Relaxed surfaces of NiTiCu2O4 (P2/c)

Miller indices refer to the conventional cell with roughly a = 6.0 Å, b = 6.0 Å, c = 5.2 Å, beta = 106.9°. A slab's termination, or an adsorbate's site, needn't be the most stable one. Unless it was free, the lattice is the bulk crystal's, which may come from another functional.

A (100) slab (16 Cu, 8 Ni, 32 O and 8 Ti atoms), relaxed in r2SCAN+U with the first 10 atoms held:
64
Lattice="5.1786 0 0 0 12.0472 0 0 0 26.1876" pbc="T T F"
O 4.541 2.26 6.413
O 4.54 8.284 6.413
Cu 3.143 2.172 7.649
Cu 3.142 8.196 7.649
Cu 0.159 1.13 7.662
Cu 5.163 3.518 7.664
Cu 3.41 5.657 7.745
Cu 0.158 7.153 7.662
Cu 5.163 9.541 7.665
Cu 3.413 11.679 7.746
O 0.402 0.766 9.466
O 2.814 2.329 9.499
O 0.274 3.722 9.504
O 2.947 5.204 9.484
O 0.403 6.79 9.466
O 2.815 8.354 9.499
O 0.275 9.745 9.504
O 2.948 11.228 9.485
Ti 1.18 2.151 10.532
Ti 3.774 3.861 10.537
Ni 1.18 5.257 10.528
Ti 1.181 8.175 10.534
Ti 3.774 9.885 10.537
Ni 1.18 11.281 10.529
Ni 3.77 0.754 10.554
Ni 3.77 6.777 10.553
O 2.069 3.687 11.527
O 2.07 9.711 11.528
O 2.003 0.806 11.606
O 4.665 2.326 11.562
O 4.579 5.208 11.624
O 2.004 6.83 11.606
O 4.666 8.35 11.563
O 4.579 11.232 11.625
Cu 1.961 3.798 13.328
Cu 1.961 9.823 13.33
Cu 2.155 0.76 13.426
Cu 4.603 2.269 13.414
Cu 2.156 6.785 13.427
Cu 4.604 8.294 13.415
Cu 4.592 5.253 13.459
Cu 4.592 11.276 13.46
O 1.889 3.847 15.133
O 1.889 9.871 15.134
O 2.208 0.8 15.263
O 4.565 2.271 15.257
O 4.613 5.24 15.291
O 2.209 6.825 15.263
O 4.566 8.296 15.258
O 4.613 11.263 15.292
Ti 2.77 2.497 16.013
Ti 2.771 8.522 16.014
Ni 0.414 0.758 16.162
Ni 0.415 6.783 16.161
Ni 2.85 5.236 16.255
Ni 2.85 11.26 16.257
Ti 0.246 3.869 16.561
Ti 0.247 9.892 16.562
O 1.256 2.356 17.142
O 1.256 8.379 17.142
O 3.702 3.643 17.245
O 3.702 9.667 17.246
O 1.124 5.268 17.278
O 1.124 11.292 17.28
